Relaxed structures: P63/mmc Tm(0001) on Ia-3 Pr2O3(110)

16 cells of Tm(0001) on 2 of Pr2O3(110), with [5-4-10] along [1-1-1]; the film is strained by +3.8% and −1.7% in the plane and −0.7% along its normal. The learned potential PET-MAD placed the film on the substrate, for up to three pairs of terminations. DFT then relaxed up to 6 Å on each side of the interface, with the rest of the substrate held and the rest of the film rigid, and the same atoms of each slab alone.

The interface (O120Pr80Tm80), relaxed in r2SCAN+rVV10:
280
Lattice="9.7133 0 0 3.2378 18.3157 0 0 0 46.08" pbc="T T F"
Pr 1.831 5.555 6.9
Pr 8.306 14.713 6.9
O 5.508 0.887 6.977
O 5.801 8.458 7.001
O 2.271 10.045 6.977
O 12.276 17.616 7.001
Pr 4.645 3.156 7.135
O 4.161 5.484 7.076
Pr 7.916 7.779 7.125
Pr 11.121 12.313 7.135
O 10.636 14.642 7.076
Pr 4.678 16.937 7.125
O 9.263 5.91 7.196
O 6.025 15.068 7.196
Pr 7.79 1.261 7.32
O 2.131 3.393 7.301
Pr 4.552 10.419 7.32
O 8.607 12.551 7.301
O 6.869 3.48 7.407
O 3.631 12.637 7.407
Pr 4.704 6.978 8.728
O 8.895 9.1 8.673
Pr 11.179 16.136 8.728
O 5.658 18.258 8.673
O 2.193 6.778 8.819
O 8.669 15.935 8.819
O 9.135 2.375 8.968
Pr 8.145 4.563 8.964
Pr 11.309 9.155 9.031
O 5.898 11.533 8.968
Pr 4.908 13.721 8.964
Pr 8.071 18.313 9.031
O 7.087 6.776 9.051
O 3.849 15.933 9.051
O 7.221 0.102 9.305
Pr 1.749 2.193 9.285
O 4.24 2.357 9.28
O 3.983 9.26 9.305
Pr 8.224 11.351 9.285
O 10.715 11.514 9.28
O 7.031 3.436 10.898
O 4.31 5.918 10.89
Pr 8.264 7.882 10.86
O 3.793 12.594 10.898
O 10.786 15.076 10.89
Pr 5.027 17.04 10.86
O 9.169 5.603 11.001
O 5.931 14.76 11.001
Pr 8.248 1.405 11.058
O 2.204 3.648 11.149
Pr 1.805 5.985 11.071
Pr 5.01 10.563 11.058
O 8.68 12.806 11.149
Pr 8.281 15.143 11.071
O 0.867 0.888 11.217
O 10.579 8.288 11.208
O 7.343 10.046 11.217
O 7.341 17.446 11.208
Pr 4.689 3.571 11.279
Pr 11.165 12.729 11.279
Pr 7.9 4.716 12.839
O 4.124 9.149 12.761
Pr 4.663 13.874 12.839
O 10.599 18.306 12.761
O 7.251 7.107 12.859
O 4.013 16.265 12.859
O 4.013 1.982 12.979
O 10.489 11.14 12.979
Pr 1.619 2.289 13.077
Pr 4.857 6.868 13.077
Pr 8.094 11.447 13.077
Pr 11.332 16.026 13.077
O 8.938 2.597 13.175
O 5.7 11.755 13.175
O 2.462 6.63 13.294
Pr 1.813 9.021 13.314
O 8.938 15.787 13.294
Pr 8.289 18.178 13.314
O 5.59 4.588 13.392
O 12.065 13.746 13.392
Pr 8.288 1.008 14.822
Pr 5.051 10.165 14.822
O 2.352 3.703 14.894
O 8.828 5.446 14.91
O 8.828 12.861 14.894
O 5.59 14.604 14.91
O 1.046 0.933 14.992
O 7.521 10.091 14.992
Pr 4.663 3.16 15.059
Pr 7.9 7.739 15.059
O 10.244 8.165 15.127
Pr 11.138 12.318 15.059
Pr 4.663 16.896 15.059
O 7.006 17.323 15.127
O 5.945 1.162 15.225
O 5.43 7.848 15.209
O 2.707 10.32 15.225
O 11.905 17.006 15.209
Pr 1.425 5.861 15.297
Pr 7.9 15.019 15.297
O 5.7 4.51 16.727
O 2.462 13.668 16.727
O 8.667 2.242 16.825
Pr 1.425 2.427 16.804
O 5.43 11.4 16.825
Pr 7.9 11.585 16.804
O 2.707 7.003 16.944
O 9.183 16.161 16.944
Pr 4.857 0 17.042
Pr 8.094 4.579 17.042
Pr 1.619 9.158 17.042
Pr 4.857 13.737 17.042
O 3.769 2.155 17.14
O 10.244 11.312 17.14
Pr 5.051 6.731 17.28
O 7.521 6.916 17.259
Pr 11.526 15.889 17.28
O 4.284 16.074 17.259
O 10.489 4.648 17.358
O 7.251 13.806 17.358
Pr 5.051 3.297 18.787
Pr 11.526 12.455 18.787
O 1.046 1.309 18.875
O 10.244 7.996 18.859
O 7.521 10.467 18.875
O 7.006 17.153 18.859
O 5.945 0.992 18.957
Pr 8.289 1.419 19.025
Pr 1.813 5.998 19.025
O 2.707 10.15 18.957
Pr 5.051 10.577 19.025
Pr 8.289 15.156 19.025
O 5.43 8.225 19.092
O 11.905 17.383 19.092
O 7.361 3.712 19.175
O 4.124 5.455 19.19
O 4.124 12.87 19.175
O 10.599 14.613 19.19
Pr 7.9 8.15 19.263
Pr 4.663 17.308 19.263
O 0.883 4.593 20.732
O 7.342 13.751 20.727
Pr 4.646 0.123 20.774
O 3.997 2.469 20.758
Pr 11.137 9.287 20.768
O 10.504 11.698 20.827
O 7.31 6.588 20.928
Pr 1.652 2.272 21.013
Pr 4.884 6.832 20.997
Pr 8.102 11.478 20.974
O 3.97 15.745 20.966
Pr 11.299 16.028 21.011
O 2.504 7.183 21.1
Pr 8.3 4.461 21.234
O 5.721 11.195 21.216
Pr 5.017 13.607 21.234
O 8.901 16.317 21.151
O 8.944 2.014 21.277
O 8.802 9.195 21.347
O 5.562 18.293 21.277
O 5.701 0.9 22.844
Pr 4.83 3.299 22.823
Pr 1.812 5.64 22.793
O 2.361 10.03 22.806
Pr 8.22 14.716 22.799
O 4.266 5.562 22.917
O 5.676 8.152 22.938
O 10.691 14.592 22.865
Pr 7.992 7.791 22.965
O 3.797 12.67 23.023
O 11.943 17.354 22.997
O 2.281 3.361 23.062
O 7.152 3.58 23.114
Pr 11.142 12.268 23.089
Pr 4.639 16.93 23.07
Pr 7.971 1.286 23.239
O 9.144 5.772 23.237
Pr 4.649 10.331 23.172
O 8.622 12.381 23.153
O 5.877 14.897 23.176
O 2.6 0.299 24.203
Pr 11.195 8.915 24.703
Pr 11.117 15.877 24.714
Pr 4.741 0.076 24.844
Pr 4.733 6.9 24.762
O 8.609 16.102 24.843
Pr 4.827 13.627 24.909
O 9.277 2.205 24.989
Pr 8.199 4.512 25.018
O 2.338 6.715 24.98
O 8.73 8.893 24.993
O 5.715 11.268 25.01
Pr 1.981 2.343 25.072
Pr 8.178 11.339 25.134
O 3.779 15.866 25.081
O 3.945 9.084 25.17
O 10.627 11.163 25.155
O 6.908 6.486 25.875
O 6.91 0.767 26.234
O 3.71 1.77 26.668
Tm 4.953 10.129 26.682
Tm 7.73 15.343 26.687
Tm 8.153 7.985 26.822
Tm 8.955 1.358 26.94
Tm 2.003 6.464 27.043
Tm 11.277 11.319 27.149
Tm 3.87 16.311 27.117
Tm 5.752 2.347 27.226
Tm 5.911 5.595 27.731
Tm 9.837 17.534 27.83
Tm 3.188 0.155 27.956
Tm 2.838 3.543 28.121
Tm 10.901 14.379 28.06
Tm 9.237 4.588 28.234
Tm 7.95 12.425 28.175
Tm 4.554 13.227 28.228
Tm 10.346 8.454 29.865
Tm 6.881 9.638 29.995
Tm 4.082 7.269 30.099
Tm 5.701 16.206 30.204
Tm 12.097 17.534 30.169
Tm 7.952 2.586 30.296
Tm 3.524 10.779 30.261
Tm 8.948 15.249 30.344
Tm 1.653 1.624 30.412
Tm 9.951 11.884 30.443
Tm 5.228 0.497 30.472
Tm 4.806 3.862 30.518
Tm 7.566 6.238 30.501
Tm 1.382 5.119 30.588
Tm 2.856 14.237 30.666
Tm 6.317 12.978 30.751
Tm 3.281 0.029 33.119
Tm 9.554 1.174 33.119
Tm 6.114 2.319 33.119
Tm 2.674 3.464 33.119
Tm 8.947 4.608 33.119
Tm 5.507 5.753 33.119
Tm 2.067 6.898 33.119
Tm 8.34 8.043 33.119
Tm 4.9 9.187 33.119
Tm 11.173 10.332 33.119
Tm 7.733 11.477 33.119
Tm 4.293 12.621 33.119
Tm 10.566 13.766 33.119
Tm 7.126 14.911 33.119
Tm 3.686 16.056 33.119
Tm 9.959 17.2 33.119
Tm 5.32 0.413 35.997
Tm 1.88 1.558 35.997
Tm 8.154 2.702 35.997
Tm 4.713 3.847 35.997
Tm 1.273 4.992 35.997
Tm 7.546 6.137 35.997
Tm 4.106 7.281 35.997
Tm 10.38 8.426 35.997
Tm 6.939 9.571 35.997
Tm 3.499 10.716 35.997
Tm 9.773 11.86 35.997
Tm 6.332 13.005 35.997
Tm 2.892 14.15 35.997
Tm 9.165 15.294 35.997
Tm 5.725 16.439 35.997
Tm 11.998 17.584 35.997
Tm 3.29 0.04 38.756
Tm 9.563 1.185 38.756
Tm 6.123 2.329 38.756
Tm 2.683 3.474 38.756
Tm 8.956 4.619 38.756
Tm 5.516 5.764 38.756
Tm 2.075 6.908 38.756
Tm 8.349 8.053 38.756
Tm 4.909 9.198 38.756
Tm 11.182 10.343 38.756
Tm 7.742 11.487 38.756
Tm 4.301 12.632 38.756
Tm 10.575 13.777 38.756
Tm 7.135 14.921 38.756
Tm 3.694 16.066 38.756
Tm 9.967 17.211 38.756

The strained slab of P63/mmc Tm(0001) alone (Tm80), relaxed in r2SCAN+rVV10:
80
Lattice="9.7133 0 0 3.2378 18.3157 0 0 0 25.6" pbc="T T F"
Tm 3.372 0.264 7.372
Tm 9.646 1.409 7.373
Tm 6.206 2.554 7.374
Tm 2.765 3.698 7.372
Tm 9.038 4.843 7.368
Tm 5.598 5.988 7.372
Tm 2.158 7.133 7.373
Tm 8.431 8.277 7.372
Tm 4.991 9.421 7.37
Tm 11.264 10.566 7.37
Tm 7.825 11.712 7.374
Tm 4.385 12.856 7.375
Tm 10.658 14.001 7.372
Tm 7.217 15.146 7.37
Tm 3.778 16.291 7.37
Tm 10.05 17.435 7.371
Tm 5.401 0.655 10.059
Tm 1.961 1.8 10.06
Tm 8.234 2.945 10.059
Tm 4.794 4.089 10.059
Tm 1.353 5.234 10.058
Tm 7.627 6.379 10.058
Tm 4.187 7.523 10.059
Tm 10.46 8.668 10.059
Tm 7.02 9.813 10.059
Tm 3.58 10.957 10.058
Tm 9.853 12.103 10.059
Tm 6.413 13.247 10.06
Tm 2.973 14.392 10.059
Tm 9.246 15.537 10.058
Tm 5.806 16.681 10.058
Tm 12.079 17.826 10.058
Tm 3.365 0.277 12.815
Tm 9.638 1.422 12.815
Tm 6.198 2.567 12.815
Tm 2.758 3.711 12.815
Tm 9.031 4.856 12.815
Tm 5.591 6.001 12.815
Tm 2.151 7.146 12.815
Tm 8.424 8.29 12.815
Tm 4.984 9.435 12.815
Tm 11.257 10.58 12.815
Tm 7.817 11.725 12.815
Tm 4.377 12.869 12.815
Tm 10.65 14.014 12.815
Tm 7.21 15.159 12.815
Tm 3.769 16.303 12.815
Tm 10.043 17.448 12.815
Tm 5.404 0.661 15.693
Tm 1.964 1.806 15.693
Tm 8.237 2.95 15.693
Tm 4.797 4.095 15.693
Tm 1.357 5.24 15.693
Tm 7.63 6.385 15.693
Tm 4.19 7.529 15.693
Tm 10.463 8.674 15.693
Tm 7.023 9.819 15.693
Tm 3.583 10.963 15.693
Tm 9.856 12.108 15.693
Tm 6.416 13.253 15.693
Tm 2.976 14.398 15.693
Tm 9.249 15.542 15.693
Tm 5.809 16.687 15.693
Tm 12.082 17.832 15.693
Tm 3.373 0.288 18.453
Tm 9.646 1.433 18.453
Tm 6.206 2.577 18.453
Tm 2.766 3.722 18.453
Tm 9.039 4.867 18.453
Tm 5.599 6.012 18.453
Tm 2.159 7.156 18.453
Tm 8.432 8.301 18.453
Tm 4.992 9.446 18.453
Tm 11.265 10.591 18.453
Tm 7.825 11.735 18.453
Tm 4.385 12.88 18.453
Tm 10.658 14.025 18.453
Tm 7.218 15.169 18.453
Tm 3.778 16.314 18.453
Tm 10.051 17.459 18.453

The interface (O120Pr80Tm80), relaxed in r2SCAN+rVV10:
280
Lattice="9.7133 0 0 3.2378 18.3157 0 0 0 46.08" pbc="T T F"
Pr 4.694 0.283 6.843
O 0.867 4.52 6.799
Pr 11.169 9.441 6.843
O 7.343 13.678 6.799
O 4.085 2.521 6.861
O 10.561 11.679 6.861
O 7.062 6.357 6.99
O 3.825 15.515 6.99
Pr 1.647 2.365 7.077
Pr 4.906 6.927 7.06
O 2.628 7.421 7.062
Pr 8.122 11.523 7.077
Pr 11.381 16.085 7.06
O 9.104 16.579 7.062
Pr 8.338 4.418 7.245
Pr 5.1 13.576 7.245
O 9.039 2.063 7.325
O 5.801 11.221 7.325
O 2.555 0.045 7.405
O 9.031 9.203 7.405
Pr 1.789 5.714 8.593
Pr 8.265 14.872 8.593
O 4.281 5.608 8.793
O 5.583 8.238 8.774
O 10.756 14.766 8.793
O 12.058 17.396 8.774
O 5.569 0.909 8.856
Pr 7.955 7.761 8.896
O 2.331 10.067 8.856
Pr 4.718 16.919 8.896
Pr 4.701 3.24 8.989
Pr 11.176 12.398 8.989
O 2.217 3.319 9.117
O 7.061 3.578 9.091
O 9.16 5.709 9.079
O 8.693 12.477 9.117
O 3.823 12.736 9.091
O 5.923 14.867 9.079
Pr 7.961 1.298 9.212
Pr 4.723 10.456 9.212
O 8.937 9.086 10.694
O 5.7 18.244 10.694
O 2.2 6.82 10.756
Pr 4.681 6.99 10.783
O 8.676 15.978 10.756
Pr 11.157 16.148 10.783
O 9.192 2.432 10.926
O 5.954 11.59 10.926
Pr 4.858 0.016 11.007
Pr 8.12 4.591 10.994
O 7.032 6.737 11.046
Pr 11.334 9.174 11.007
Pr 4.882 13.749 10.994
O 3.794 15.895 11.046
Pr 1.812 2.179 11.21
O 4.276 2.362 11.209
Pr 8.287 11.337 11.21
O 10.751 11.52 11.209
O 7.283 0.047 11.294
O 4.045 9.204 11.294
O 7.006 3.417 12.843
Pr 8.288 7.876 12.771
O 3.769 12.575 12.843
Pr 5.051 17.034 12.771
O 9.183 5.571 12.941
O 4.284 5.888 12.859
O 5.945 14.729 12.941
O 10.759 15.046 12.859
Pr 8.289 1.419 13.009
Pr 1.813 5.998 13.009
Pr 5.051 10.577 13.009
Pr 8.289 15.156 13.009
O 2.192 3.646 13.076
O 8.667 12.804 13.076
O 0.886 0.876 13.174
Pr 4.663 3.571 13.246
O 10.599 8.291 13.158
O 7.361 10.034 13.174
Pr 11.138 12.729 13.246
O 7.361 17.449 13.158
O 4.124 9.149 14.676
O 10.599 18.306 14.676
Pr 7.9 4.716 14.754
O 7.251 7.107 14.774
Pr 4.663 13.874 14.754
O 4.013 16.265 14.774
O 4.013 1.982 14.893
O 10.489 11.14 14.893
Pr 1.619 2.289 14.991
Pr 4.857 6.868 14.991
Pr 8.094 11.447 14.991
Pr 11.332 16.026 14.991
O 8.938 2.597 15.089
O 5.7 11.755 15.089
O 2.462 6.63 15.209
Pr 1.813 9.021 15.229
O 8.938 15.787 15.209
Pr 8.289 18.178 15.229
O 5.59 4.588 15.307
O 12.065 13.746 15.307
Pr 8.288 1.008 16.736
Pr 5.051 10.165 16.736
O 2.352 3.703 16.808
O 8.828 5.446 16.824
O 8.828 12.861 16.808
O 5.59 14.604 16.824
O 1.046 0.933 16.906
O 7.521 10.091 16.906
Pr 4.663 3.16 16.974
Pr 7.9 7.739 16.974
O 10.244 8.165 17.042
Pr 11.138 12.318 16.974
Pr 4.663 16.896 16.974
O 7.006 17.323 17.042
O 5.945 1.162 17.14
O 5.43 7.848 17.124
O 2.707 10.32 17.14
O 11.905 17.006 17.124
Pr 1.425 5.861 17.212
Pr 7.9 15.019 17.212
O 5.7 4.51 18.641
O 2.462 13.668 18.641
O 8.667 2.242 18.739
Pr 1.425 2.427 18.719
O 5.43 11.4 18.739
Pr 7.9 11.585 18.719
O 2.707 7.003 18.859
O 9.183 16.161 18.859
Pr 4.857 0 18.957
Pr 8.094 4.579 18.957
Pr 1.619 9.158 18.957
Pr 4.857 13.737 18.957
O 3.769 2.155 19.055
O 10.244 11.312 19.055
Pr 5.051 6.731 19.195
O 7.521 6.916 19.174
Pr 11.526 15.889 19.195
O 4.284 16.074 19.174
O 10.489 4.648 19.272
O 7.251 13.806 19.272
Pr 5.047 3.307 20.704
Pr 11.556 12.459 20.689
O 5.954 1.008 20.793
O 1.027 1.3 20.821
O 10.267 8.013 20.795
O 2.695 10.168 20.846
O 7.521 10.498 20.814
O 7.044 17.176 20.801
Pr 1.815 5.992 20.931
Pr 8.301 15.174 20.929
Pr 8.275 1.411 20.979
O 5.469 8.238 20.956
Pr 5.035 10.577 20.976
O 7.381 3.734 21.076
O 4.121 5.488 21.101
Pr 7.912 8.171 21.145
O 10.596 14.588 21.106
O 11.923 17.325 21.071
O 4.16 12.892 21.178
Pr 4.692 17.31 21.185
O 3.857 2.577 22.6
Pr 4.777 0.225 22.691
O 10.527 4.65 22.669
Pr 11.187 9.283 22.694
O 10.481 11.688 22.688
O 7.366 13.792 22.697
O 7.269 6.637 22.842
Pr 4.826 6.934 22.899
Pr 8.08 11.442 22.939
O 4.153 15.657 22.882
Pr 1.587 2.281 23.009
O 2.425 7.173 22.997
Pr 11.433 15.947 22.974
O 9.06 16.395 22.987
O 8.958 2.167 23.135
Pr 8.284 4.443 23.114
O 2.442 0.029 23.212
O 8.841 9.187 23.218
O 5.736 11.207 23.187
Pr 5.073 13.546 23.348
O 6.212 1.765 23.842
O 12.312 17.514 24.378
Pr 8.32 14.877 24.586
O 4.216 5.497 24.703
Pr 1.737 5.715 24.678
Pr 4.651 3.213 24.764
Pr 7.958 7.82 24.841
Pr 4.555 10.09 24.848
Pr 11.096 12.299 24.802
Pr 4.794 17.01 24.808
Pr 8.02 1.069 24.984
O 5.606 7.903 25.041
O 2.131 10.044 25.022
O 2.255 3.404 25.065
O 8.958 5.648 25.092
O 8.622 12.457 25.11
O 3.764 12.562 25.104
O 10.628 14.624 25.197
O 6.049 14.966 25.36
O 6.255 4.442 26.498
Tm 5.081 6.329 26.478
Tm 7.9 11.755 26.922
Tm 8.381 4.878 26.957
Tm 1.765 9.627 27.05
Tm 1.912 3.173 27.106
Tm 4.072 12.748 27.19
Tm 10.48 14.485 27.331
Tm 6.549 15.158 27.435
Tm 3.009 0.235 27.939
Tm 5.806 2.864 27.916
Tm 9.555 17.723 27.888
Tm 5.27 9.608 28.028
Tm 3.401 16.611 28.075
Tm 9.061 1.527 28.22
Tm 1.885 6.542 28.16
Tm 8.443 8.422 28.191
Tm 9.498 11.744 30.061
Tm 6.048 12.839 30.102
Tm 7.039 6.114 30.172
Tm 3.93 4.014 30.313
Tm 10.177 4.757 30.264
Tm 3.147 10.697 30.304
Tm 2.621 14.175 30.288
Tm 8.796 15.321 30.292
Tm 3.982 7.429 30.427
Tm 5.406 16.43 30.527
Tm 4.918 0.526 30.582
Tm 1.469 1.533 30.567
Tm 10.232 8.353 30.624
Tm 11.537 17.595 30.599
Tm 7.577 2.772 30.691
Tm 6.734 9.618 30.722
Tm 2.933 0.035 33.17
Tm 9.206 1.179 33.17
Tm 5.766 2.324 33.17
Tm 2.325 3.469 33.17
Tm 8.599 4.614 33.17
Tm 5.159 5.758 33.17
Tm 1.718 6.903 33.17
Tm 7.992 8.048 33.17
Tm 4.551 9.192 33.17
Tm 10.825 10.337 33.17
Tm 7.384 11.482 33.17
Tm 3.944 12.627 33.17
Tm 10.218 13.771 33.17
Tm 6.777 14.916 33.17
Tm 3.337 16.061 33.17
Tm 9.611 17.206 33.17
Tm 4.972 0.418 36.048
Tm 1.532 1.563 36.048
Tm 7.805 2.708 36.048
Tm 4.365 3.852 36.048
Tm 0.925 4.997 36.048
Tm 7.198 6.142 36.048
Tm 3.758 7.286 36.048
Tm 10.031 8.431 36.048
Tm 6.591 9.576 36.048
Tm 3.151 10.721 36.048
Tm 9.424 11.865 36.048
Tm 5.984 13.01 36.048
Tm 2.544 14.155 36.048
Tm 8.817 15.3 36.048
Tm 5.377 16.444 36.048
Tm 11.65 17.589 36.048
Tm 2.941 0.045 38.808
Tm 9.214 1.19 38.808
Tm 5.774 2.335 38.808
Tm 2.334 3.479 38.808
Tm 8.607 4.624 38.808
Tm 5.167 5.769 38.808
Tm 1.727 6.913 38.808
Tm 8 8.058 38.808
Tm 4.56 9.203 38.808
Tm 10.833 10.348 38.808
Tm 7.393 11.492 38.808
Tm 3.953 12.637 38.808
Tm 10.226 13.782 38.808
Tm 6.786 14.927 38.808
Tm 3.346 16.071 38.808
Tm 9.619 17.216 38.808
